Relaxed structures from a DFT study of interstitial H near the interface of pseudomorphic Ge on Si(001)

They can include metastable forms and reference structures, such as a clean host or a free molecule. Learned potentials proposed many of the starting structures, and made any amorphous part.

A periodic cell (Ge120HSi120, charge -1), relaxed in HSE06:
241
Lattice="12.174 0 0 0 12.174 0 0 0 33.8162" pbc="T T T"
Ge 7.913 0.612 0.699
Ge 11.565 1.829 0.699
Ge 3.043 3.046 0.699
Ge 6.695 4.264 0.699
Ge 10.348 5.482 0.698
Ge 1.825 6.699 0.699
Ge 5.477 7.916 0.699
Ge 9.13 9.133 0.699
Ge 0.608 10.351 0.699
Ge 4.26 11.568 0.699
Ge -0.001 0.003 2.165
Ge 3.651 1.22 2.165
Ge 7.303 2.438 2.165
Ge 10.956 3.655 2.165
Ge 2.433 4.873 2.164
Ge 6.086 6.09 2.165
Ge 9.738 7.307 2.165
Ge 1.216 8.525 2.165
Ge 4.868 9.742 2.165
Ge 8.52 10.959 2.164
Ge 1.825 0.612 3.626
Ge 5.477 1.829 3.625
Ge 9.129 3.047 3.624
Ge 0.608 4.263 3.625
Ge 4.259 5.482 3.625
Ge 7.911 6.699 3.625
Ge 11.564 7.916 3.625
Ge 3.042 9.134 3.626
Ge 6.694 10.351 3.624
Ge 10.346 11.567 3.624
Ge 6.084 0.003 5.088
Ge 9.736 1.219 5.086
Ge 1.215 2.437 5.088
Ge 4.866 3.655 5.087
Ge 8.52 4.872 5.088
Ge 12.173 6.09 5.087
Ge 3.65 7.308 5.089
Ge 7.302 8.525 5.087
Ge 10.955 9.742 5.089
Ge 2.432 10.959 5.089
Ge 7.911 0.612 6.549
Ge 11.562 1.826 6.548
Ge 3.041 3.046 6.55
Ge 6.692 4.265 6.548
Ge 10.347 5.48 6.549
Ge 5.477 7.918 6.55
Ge 9.128 9.133 6.549
Ge 1.823 6.699 6.551
Ge 0.606 10.351 6.551
Ge 4.258 11.568 6.551
Ge 12.17 0.003 8.015
Ge 3.649 1.22 8.014
Ge 7.298 2.438 8.01
Ge 10.951 3.652 8.011
Ge 2.433 4.872 8.013
Ge 6.086 6.092 8.012
Ge 9.738 7.306 8.011
Ge 1.214 8.524 8.015
Ge 4.867 9.743 8.015
Ge 8.518 10.96 8.012
Ge 1.823 0.611 9.477
Ge 5.475 1.828 9.476
Ge 9.122 3.047 9.471
Ge 0.605 4.257 9.47
Ge 4.259 5.486 9.473
Ge 7.914 6.696 9.474
Ge 11.56 7.917 9.476
Ge 3.04 9.134 9.477
Ge 6.693 10.353 9.475
Ge 10.343 11.568 9.476
Ge 6.083 0.003 10.941
Ge 9.724 1.221 10.934
Ge 1.215 2.437 10.941
Ge 4.869 3.66 10.933
Ge 8.515 4.869 10.941
Ge 12.167 6.082 10.93
Ge 3.65 7.308 10.94
Ge 7.307 8.524 10.932
Ge 10.949 9.742 10.942
Ge 2.432 10.96 10.941
Ge 7.907 0.611 12.407
Ge 11.55 1.832 12.39
Ge 3.047 3.049 12.396
Ge 6.691 4.255 12.407
Ge 10.345 5.479 12.399
Ge 1.816 6.689 12.391
Ge 5.483 7.919 12.394
Ge 9.121 9.14 12.407
Ge 0.602 10.352 12.401
Ge 4.257 11.568 12.404
Ge 1.206 8.512 13.85
Ge 12.151 0.009 13.853
Ge 3.671 1.234 13.861
Ge 7.285 2.427 13.878
Ge 10.951 3.653 13.864
Ge 2.434 4.872 13.863
Ge 6.086 6.092 13.857
Ge 9.739 7.307 13.859
Ge 4.893 9.744 13.86
Ge 8.5 10.959 13.879
Ge 1.819 0.627 15.28
Ge 9.123 3.039 15.322
Ge 0.608 4.258 15.323
Ge 4.262 5.487 15.321
Ge 7.913 6.7 15.318
Ge 11.556 7.926 15.325
Ge 3.048 9.12 15.28
Ge 10.337 11.563 15.327
Ge 5.491 1.771 15.364
Ge 6.67 10.405 15.364
Ge 2.396 10.948 16.697
Ge 9.713 1.211 16.794
Ge 1.219 2.429 16.788
Ge 4.877 3.649 16.768
Ge 8.519 4.871 16.785
Ge 12.172 6.092 16.781
Ge 3.649 7.316 16.786
Ge 7.299 8.533 16.768
Ge 10.957 9.746 16.805
Ge 5.901 12.116 16.922
Si 7.86 0.588 18.163
Si 11.553 1.827 18.186
Si 3.05 3.072 18.182
Si 6.695 4.25 18.191
Si 10.347 5.484 18.189
Si 1.819 6.71 18.191
Si 5.495 7.898 18.182
Si 9.118 9.132 18.184
Si 0.63 10.365 18.184
Si 3.929 11.458 18.43
H 2.629 11.027 19.356
Si 0.014 0.013 19.538
Si 7.32 2.423 19.534
Si 10.962 3.659 19.54
Si 2.434 4.886 19.54
Si 6.091 6.077 19.54
Si 9.74 7.312 19.54
Si 1.227 8.539 19.538
Si 8.529 10.969 19.533
Si 3.655 1.296 19.579
Si 4.915 9.683 19.579
Si 1.833 0.628 20.899
Si 5.499 1.85 20.908
Si 9.136 3.046 20.896
Si 0.612 4.266 20.902
Si 4.262 5.484 20.904
Si 7.915 6.698 20.899
Si 11.573 7.92 20.892
Si 3.056 9.127 20.901
Si 6.726 10.344 20.907
Si 10.357 11.576 20.887
Si 10.963 9.748 22.25
Si 2.444 10.965 22.242
Si 6.088 0.002 22.251
Si 9.743 1.221 22.255
Si 1.209 2.439 22.266
Si 4.875 3.663 22.267
Si 8.524 4.872 22.256
Si 0.002 6.094 22.255
Si 3.645 7.304 22.267
Si 7.316 8.521 22.267
Si 7.914 0.613 23.609
Si 11.56 1.836 23.621
Si 3.041 3.05 23.614
Si 6.699 4.272 23.621
Si 10.351 5.482 23.612
Si 1.827 6.69 23.622
Si 5.479 7.913 23.614
Si 9.143 9.132 23.616
Si 0.62 10.355 23.605
Si 4.261 11.569 23.611
Si 0.002 0.003 24.967
Si 3.655 1.222 24.968
Si 7.306 2.439 24.97
Si 10.952 3.658 24.977
Si 2.435 4.869 24.979
Si 6.093 6.096 24.978
Si 9.747 7.307 24.974
Si 1.22 8.526 24.967
Si 4.873 9.743 24.968
Si 8.525 10.961 24.968
Si 1.828 0.612 26.325
Si 5.479 1.831 26.326
Si 9.128 3.049 26.332
Si 0.608 4.261 26.333
Si 4.263 5.483 26.33
Si 7.919 6.702 26.332
Si 11.572 7.916 26.329
Si 3.046 9.134 26.324
Si 6.699 10.352 26.325
Si 10.351 11.569 26.326
Si 6.089 0.004 27.683
Si 9.741 1.221 27.684
Si 1.218 2.435 27.687
Si 4.871 3.656 27.686
Si 8.522 4.875 27.689
Si 0.003 6.09 27.687
Si 3.654 7.31 27.685
Si 7.308 8.528 27.686
Si 10.958 9.743 27.684
Si 2.436 10.96 27.682
Si 7.914 0.612 29.041
Si 11.566 1.828 29.043
Si 3.044 3.046 29.041
Si 6.695 4.265 29.044
Si 10.35 5.482 29.043
Si 1.829 6.699 29.043
Si 5.48 7.918 29.042
Si 9.133 9.135 29.043
Si 0.611 10.351 29.041
Si 4.262 11.569 29.04
Si 0 0.002 30.4
Si 3.653 1.22 30.398
Si 7.305 2.438 30.399
Si 10.958 3.655 30.4
Si 2.436 4.872 30.399
Si 6.087 6.092 30.4
Si 9.74 7.308 30.4
Si 1.218 8.526 30.399
Si 4.87 9.744 30.399
Si 8.523 10.961 30.4
Si 1.827 0.612 31.757
Si 5.479 1.829 31.757
Si 9.131 3.047 31.757
Si 0.61 4.264 31.757
Si 4.261 5.482 31.758
Si 7.913 6.699 31.757
Si 11.566 7.917 31.757
Si 3.044 9.134 31.757
Si 6.696 10.352 31.757
Si 10.348 11.568 31.758
Si 6.087 0.003 33.11
Si 9.739 1.221 33.11
Si 1.218 2.438 33.11
Si 4.87 3.655 33.11
Si 8.521 4.873 33.11
Si 0 6.09 33.11
Si 3.651 7.308 33.11
Si 7.304 8.525 33.11
Si 10.956 9.742 33.111
Si 2.435 10.96 33.11

A periodic cell (Ge120HSi120, net moment 1 μB), relaxed in HSE06:
241
Lattice="12.174 0 0 0 12.174 0 0 0 33.8162" pbc="T T T"
Ge 7.91 0.609 0.701
Ge 11.562 1.826 0.702
Ge 3.041 3.042 0.701
Ge 6.692 4.261 0.702
Ge 10.345 5.479 0.702
Ge 1.823 6.695 0.702
Ge 5.475 7.913 0.702
Ge 9.127 9.131 0.702
Ge 0.606 10.348 0.702
Ge 4.258 11.565 0.703
Ge 0.001 0.001 2.166
Ge 3.652 1.218 2.167
Ge 7.305 2.435 2.166
Ge 10.957 3.653 2.165
Ge 2.437 4.87 2.165
Ge 6.087 6.088 2.166
Ge 9.74 7.306 2.166
Ge 1.218 8.523 2.166
Ge 4.87 9.74 2.167
Ge 8.523 10.959 2.164
Ge 1.827 0.609 3.625
Ge 5.479 1.827 3.624
Ge 9.132 3.045 3.623
Ge 0.612 4.26 3.622
Ge 4.262 5.48 3.624
Ge 7.915 6.697 3.623
Ge 11.567 7.914 3.624
Ge 3.045 9.132 3.624
Ge 6.698 10.352 3.622
Ge 10.35 11.566 3.623
Ge 6.091 0.003 5.085
Ge 9.745 1.22 5.084
Ge 1.221 2.436 5.086
Ge 4.874 3.655 5.085
Ge 8.526 4.871 5.083
Ge 0.009 6.088 5.081
Ge 3.657 7.307 5.085
Ge 7.313 8.528 5.081
Ge 10.963 9.742 5.085
Ge 2.44 10.958 5.086
Ge 7.92 0.612 6.543
Ge 11.57 1.827 6.547
Ge 3.049 3.046 6.544
Ge 6.702 4.264 6.544
Ge 10.359 5.476 6.538
Ge 1.832 6.698 6.545
Ge 5.487 7.921 6.538
Ge 9.138 9.133 6.545
Ge 0.615 10.35 6.546
Ge 4.267 11.568 6.547
Ge 0.008 0.002 8.008
Ge 3.661 1.222 8.007
Ge 7.315 2.438 8.005
Ge 10.963 3.655 8.006
Ge 2.442 4.872 8.006
Ge 6.102 6.099 7.997
Ge 9.759 7.303 7.997
Ge 1.227 8.525 8.008
Ge 4.881 9.742 8.007
Ge 8.532 10.961 8.005
Ge 1.834 0.615 9.466
Ge 5.49 1.83 9.465
Ge 9.139 3.046 9.47
Ge 0.615 4.264 9.466
Ge 4.275 5.495 9.452
Ge 7.938 6.69 9.453
Ge 11.576 7.915 9.468
Ge 3.055 9.133 9.467
Ge 6.709 10.351 9.465
Ge 10.356 11.568 9.468
Ge 6.101 0.004 10.927
Ge 9.749 1.22 10.932
Ge 1.225 2.441 10.929
Ge 4.894 3.675 10.906
Ge 8.534 4.874 10.933
Ge 0.01 6.09 10.931
Ge 3.664 7.307 10.928
Ge 7.342 8.518 10.907
Ge 10.966 9.741 10.929
Ge 2.451 10.963 10.924
Ge 7.924 0.61 12.396
Ge 11.573 1.831 12.394
Ge 3.066 3.081 12.356
Ge 6.706 4.265 12.392
Ge 10.36 5.482 12.396
Ge 1.836 6.698 12.393
Ge 5.522 7.897 12.354
Ge 9.146 9.132 12.396
Ge 0.623 10.353 12.381
Ge 4.274 11.571 12.386
Ge 3.695 1.267 13.808
Ge 1.217 8.529 13.847
Ge 4.933 9.726 13.805
Ge 0.008 12.169 13.847
Ge 7.32 2.44 13.855
Ge 10.964 3.654 13.859
Ge 2.441 4.872 13.859
Ge 6.096 6.09 13.857
Ge 9.75 7.306 13.862
Ge 8.54 10.959 13.859
Ge 1.851 0.698 15.238
Ge 3.115 9.071 15.235
Ge 5.494 1.838 15.317
Ge 9.14 3.049 15.321
Ge 0.614 4.26 15.322
Ge 4.265 5.483 15.319
Ge 7.918 6.697 15.321
Ge 11.578 7.911 15.325
Ge 6.711 10.348 15.319
Ge 10.364 11.574 15.324
Ge 2.803 11.075 16.489
Ge 6.136 0.018 16.779
Ge 9.757 1.226 16.788
Ge 1.226 2.438 16.799
Ge 4.875 3.657 16.785
Ge 8.519 4.869 16.79
Ge 12.163 6.079 16.792
Ge 3.638 7.298 16.797
Ge 7.277 8.511 16.789
Ge 10.884 9.714 16.783
H 1.499 10.647 17.483
Si 7.944 0.618 18.203
Si 11.569 1.828 18.199
Si 3.05 3.051 18.195
Si 6.694 4.261 18.198
Si 10.338 5.474 18.202
Si 1.807 6.692 18.197
Si 5.46 7.904 18.196
Si 9.088 9.115 18.208
Si 4.333 11.591 18.207
Si 0.297 10.248 18.447
Si 3.638 1.222 19.548
Si 4.854 9.728 19.548
Si 12.113 0.036 19.621
Si 7.299 2.434 19.552
Si 10.948 3.649 19.555
Si 2.424 4.869 19.554
Si 6.075 6.083 19.553
Si 9.725 7.296 19.557
Si 1.186 8.459 19.619
Si 8.51 10.955 19.556
Si 1.818 0.606 20.917
Si 5.468 1.822 20.908
Si 9.119 3.041 20.916
Si 0.598 4.256 20.914
Si 4.249 5.477 20.912
Si 7.899 6.69 20.914
Si 3.032 9.13 20.916
Si 6.677 10.348 20.91
Si 11.53 7.88 20.951
Si 10.301 11.572 20.953
Si 9.701 1.225 22.3
Si 1.203 2.431 22.273
Si 4.855 3.648 22.267
Si 8.508 4.864 22.274
Si 12.149 6.06 22.298
Si 3.639 7.301 22.271
Si 7.29 8.52 22.267
Si 10.939 9.733 22.281
Si 2.418 10.952 22.274
Si 6.069 12.172 22.27
Si 7.881 0.611 23.645
Si 11.548 1.822 23.632
Si 3.03 3.041 23.627
Si 6.68 4.256 23.627
Si 10.325 5.461 23.647
Si 1.812 6.69 23.63
Si 5.465 7.911 23.627
Si 9.113 9.127 23.634
Si 0.592 10.343 23.632
Si 4.245 11.563 23.628
Si 3.637 1.215 24.985
Si 7.279 2.436 24.996
Si 10.938 3.639 24.996
Si 2.423 4.866 24.985
Si 6.074 6.084 24.983
Si 9.724 7.3 24.988
Si 1.205 8.518 24.985
Si 4.856 9.736 24.984
Si 8.504 10.954 24.988
Si 12.159 12.17 24.985
Si 1.812 0.607 26.34
Si 5.457 1.826 26.348
Si 9.113 3.034 26.348
Si 0.596 4.258 26.341
Si 4.249 5.476 26.341
Si 7.899 6.691 26.342
Si 11.552 7.91 26.34
Si 3.031 9.128 26.34
Si 6.681 10.345 26.343
Si 10.333 11.562 26.34
Si 9.726 1.21 27.702
Si 1.206 2.433 27.698
Si 4.855 3.652 27.702
Si 8.51 4.866 27.699
Si 12.163 6.085 27.696
Si 3.642 7.303 27.696
Si 7.292 8.518 27.698
Si 10.945 9.736 27.696
Si 2.424 10.955 27.696
Si 6.074 12.172 27.698
Si 7.901 0.604 29.055
Si 11.554 1.824 29.053
Si 3.03 3.043 29.055
Si 6.685 4.258 29.054
Si 10.338 5.476 29.052
Si 1.816 6.694 29.052
Si 5.468 7.911 29.053
Si 9.12 9.128 29.052
Si 0.598 10.346 29.051
Si 4.249 11.563 29.053
Si 3.644 1.216 30.409
Si 7.296 2.433 30.409
Si 10.949 3.651 30.408
Si 2.425 4.87 30.41
Si 6.079 6.086 30.409
Si 9.732 7.303 30.408
Si 1.21 8.521 30.407
Si 4.861 9.738 30.409
Si 8.513 10.953 30.409
Si 12.166 12.172 30.407
Si 1.819 0.608 31.764
Si 5.471 1.824 31.765
Si 9.124 3.042 31.764
Si 0.601 4.261 31.765
Si 4.253 5.477 31.765
Si 7.906 6.694 31.764
Si 11.559 7.912 31.763
Si 3.036 9.129 31.764
Si 6.688 10.345 31.765
Si 10.341 11.564 31.763
Si 6.083 -0.001 33.116
Si 9.736 1.217 33.115
Si 1.213 2.435 33.115
Si 4.866 3.651 33.115
Si 8.518 4.869 33.115
Si 12.169 6.087 33.116
Si 3.648 7.304 33.116
Si 7.3 8.521 33.116
Si 10.953 9.739 33.115
Si 2.431 10.956 33.115

A periodic cell (Ge120HSi120, charge +1), relaxed in HSE06:
241
Lattice="12.174 0 0 0 12.174 0 0 0 33.8162" pbc="T T T"
Ge 7.914 0.61 0.704
Ge 11.566 1.827 0.703
Ge 3.044 3.045 0.703
Ge 6.696 4.262 0.703
Ge 10.349 5.479 0.703
Ge 1.827 6.696 0.703
Ge 5.479 7.914 0.703
Ge 9.131 9.132 0.703
Ge 0.61 10.349 0.703
Ge 4.262 11.566 0.703
Ge 12.173 0 2.167
Ge 3.651 1.218 2.166
Ge 7.303 2.436 2.167
Ge 10.955 3.653 2.167
Ge 2.433 4.87 2.167
Ge 6.086 6.087 2.167
Ge 9.738 7.305 2.167
Ge 1.216 8.522 2.167
Ge 4.868 9.74 2.166
Ge 8.521 10.957 2.167
Ge 1.824 0.609 3.624
Ge 5.476 1.826 3.624
Ge 9.129 3.044 3.625
Ge 0.607 4.261 3.624
Ge 4.259 5.478 3.624
Ge 7.911 6.696 3.624
Ge 11.563 7.914 3.624
Ge 3.042 9.131 3.624
Ge 6.694 10.348 3.624
Ge 10.346 11.566 3.625
Ge 9.735 1.217 5.085
Ge 1.213 2.434 5.084
Ge 4.866 3.652 5.084
Ge 8.518 4.869 5.085
Ge 12.169 6.087 5.084
Ge 3.648 7.304 5.084
Ge 7.301 8.522 5.085
Ge 10.953 9.739 5.085
Ge 2.431 10.956 5.085
Ge 6.083 12.173 5.084
Ge 7.908 0.607 6.543
Ge 11.561 1.826 6.544
Ge 3.039 3.043 6.543
Ge 6.691 4.26 6.543
Ge 10.343 5.478 6.544
Ge 1.821 6.696 6.543
Ge 5.474 7.912 6.543
Ge 9.126 9.13 6.544
Ge 0.604 10.347 6.544
Ge 4.256 11.564 6.544
Ge 12.167 -0.001 8.005
Ge 3.645 1.216 8.004
Ge 7.297 2.432 8.002
Ge 10.951 3.652 8.005
Ge 2.427 4.869 8.003
Ge 6.081 6.086 8.004
Ge 9.733 7.303 8.005
Ge 1.212 8.521 8.005
Ge 4.863 9.737 8.004
Ge 8.516 10.955 8.005
Ge 1.819 0.608 9.464
Ge 5.47 1.825 9.463
Ge 9.122 3.04 9.461
Ge 0.602 4.261 9.464
Ge 4.252 5.479 9.461
Ge 7.907 6.693 9.464
Ge 11.559 7.911 9.464
Ge 3.037 9.129 9.465
Ge 6.688 10.345 9.463
Ge 10.341 11.564 9.465
Ge 9.729 1.216 10.925
Ge 1.209 2.434 10.925
Ge 4.857 3.652 10.921
Ge 8.512 4.864 10.922
Ge 12.167 6.086 10.926
Ge 3.645 7.302 10.926
Ge 7.294 8.518 10.925
Ge 10.948 9.736 10.925
Ge 2.427 10.955 10.925
Ge 6.077 12.172 10.922
Ge 7.901 0.607 12.382
Ge 11.556 1.826 12.384
Ge 3.034 3.044 12.384
Ge 6.68 4.264 12.379
Ge 10.339 5.469 12.379
Ge 1.819 6.694 12.387
Ge 5.47 7.91 12.388
Ge 9.12 9.126 12.383
Ge 0.601 10.343 12.383
Ge 4.253 11.563 12.385
Ge 3.646 1.218 13.842
Ge 7.282 2.435 13.836
Ge 10.951 3.65 13.849
Ge 2.427 4.868 13.849
Ge 9.721 7.292 13.836
Ge 1.211 8.521 13.849
Ge 4.861 9.738 13.848
Ge 8.505 10.952 13.841
Ge 12.162 12.171 13.84
Ge 6.077 6.084 13.85
Ge 1.816 0.606 15.294
Ge 5.465 1.827 15.307
Ge 9.104 3.058 15.287
Ge 0.602 4.262 15.312
Ge 4.251 5.477 15.31
Ge 7.904 6.691 15.309
Ge 11.552 7.886 15.287
Ge 3.038 9.126 15.31
Ge 6.686 10.344 15.309
Ge 10.334 11.56 15.293
Ge 9.687 1.217 16.736
Ge 10.914 9.708 16.737
Ge 1.222 2.428 16.767
Ge 4.863 3.652 16.776
Ge 8.513 4.869 16.778
Ge 12.167 6.085 16.781
Ge 3.646 7.302 16.778
Ge 7.289 8.516 16.773
Ge 2.431 10.965 16.765
Ge 6.07 12.172 16.77
Si 11.512 1.875 18.118
Si 0.595 10.278 18.119
Si 7.892 0.608 18.181
Si 3.034 3.057 18.186
Si 6.688 4.263 18.185
Si 10.342 5.477 18.184
Si 1.821 6.698 18.184
Si 5.471 7.906 18.184
Si 9.113 9.117 18.181
Si 4.254 11.551 18.186
Si 11.854 12.068 19.3
Si 3.732 1.246 19.518
Si 7.323 2.445 19.536
Si 10.954 3.658 19.55
Si 2.441 4.88 19.544
Si 6.086 6.087 19.542
Si 9.73 7.299 19.54
Si 4.862 9.73 19.539
Si 8.472 10.939 19.525
Si 1.204 8.513 19.551
H 0.91 0.315 20.216
Si 5.523 1.844 20.919
Si 9.134 3.053 20.905
Si 0.617 4.27 20.893
Si 4.265 5.484 20.905
Si 7.909 6.695 20.903
Si 11.554 7.902 20.901
Si 3.042 9.124 20.894
Si 6.673 10.338 20.909
Si 10.265 11.538 20.925
Si 2.134 0.713 21.134
Si 6.101 0 22.267
Si 9.74 1.231 22.262
Si 1.225 2.503 22.326
Si 4.881 3.666 22.268
Si 8.524 4.876 22.265
Si 0.001 6.086 22.265
Si 3.654 7.306 22.265
Si 7.307 8.52 22.264
Si 10.961 9.726 22.262
Si 2.478 10.908 22.324
Si 7.923 0.61 23.629
Si 11.565 1.819 23.634
Si 6.705 4.267 23.628
Si 10.35 5.479 23.623
Si 1.828 6.699 23.621
Si 5.483 7.915 23.623
Si 9.132 9.131 23.624
Si 0.601 10.354 23.633
Si 3.076 3.071 23.659
Si 4.301 11.565 23.659
Si 0.006 0.002 24.994
Si 3.662 1.222 24.996
Si 7.31 2.438 24.982
Si 10.959 3.656 24.982
Si 2.444 4.892 25.002
Si 6.093 6.092 24.984
Si 9.745 7.306 24.981
Si 1.22 8.522 24.981
Si 4.89 9.73 25.002
Si 8.531 10.957 24.984
Si 1.833 0.612 26.346
Si 5.49 1.83 26.347
Si 9.135 3.045 26.34
Si 0.612 4.263 26.34
Si 7.919 6.699 26.339
Si 11.569 7.915 26.339
Si 3.047 9.133 26.34
Si 10.351 11.566 26.345
Si 4.273 5.49 26.351
Si 6.712 10.348 26.35
Si 6.095 0.002 27.701
Si 9.743 1.22 27.698
Si 1.221 2.439 27.699
Si 4.876 3.657 27.7
Si 8.526 4.873 27.695
Si 0.003 6.089 27.696
Si 3.657 7.312 27.703
Si 7.315 8.521 27.703
Si 10.962 9.74 27.699
Si 2.44 10.958 27.699
Si 7.919 0.611 29.056
Si 11.569 1.828 29.053
Si 3.048 3.046 29.053
Si 6.702 4.264 29.054
Si 10.351 5.481 29.052
Si 1.829 6.697 29.053
Si 5.484 7.919 29.056
Si 9.138 9.131 29.057
Si 0.613 10.35 29.054
Si 4.266 11.567 29.054
Si 0.003 0.002 30.409
Si 3.655 1.219 30.409
Si 7.308 2.438 30.41
Si 10.959 3.654 30.408
Si 2.438 4.872 30.409
Si 6.09 6.09 30.409
Si 9.744 7.305 30.411
Si 1.22 8.523 30.409
Si 4.874 9.743 30.412
Si 8.526 10.958 30.41
Si 1.829 0.61 31.765
Si 5.481 1.828 31.765
Si 9.134 3.046 31.766
Si 0.611 4.262 31.765
Si 4.263 5.48 31.765
Si 7.916 6.698 31.766
Si 11.569 7.914 31.767
Si 3.046 9.132 31.765
Si 6.699 10.351 31.767
Si 10.351 11.567 31.766
Si 6.089 0.002 33.117
Si 9.741 1.219 33.117
Si 1.219 2.436 33.116
Si 4.87 3.654 33.116
Si 8.523 4.871 33.117
Si 0.002 6.088 33.117
Si 3.654 7.305 33.117
Si 7.306 8.523 33.117
Si 10.958 9.74 33.117
Si 2.436 10.958 33.116
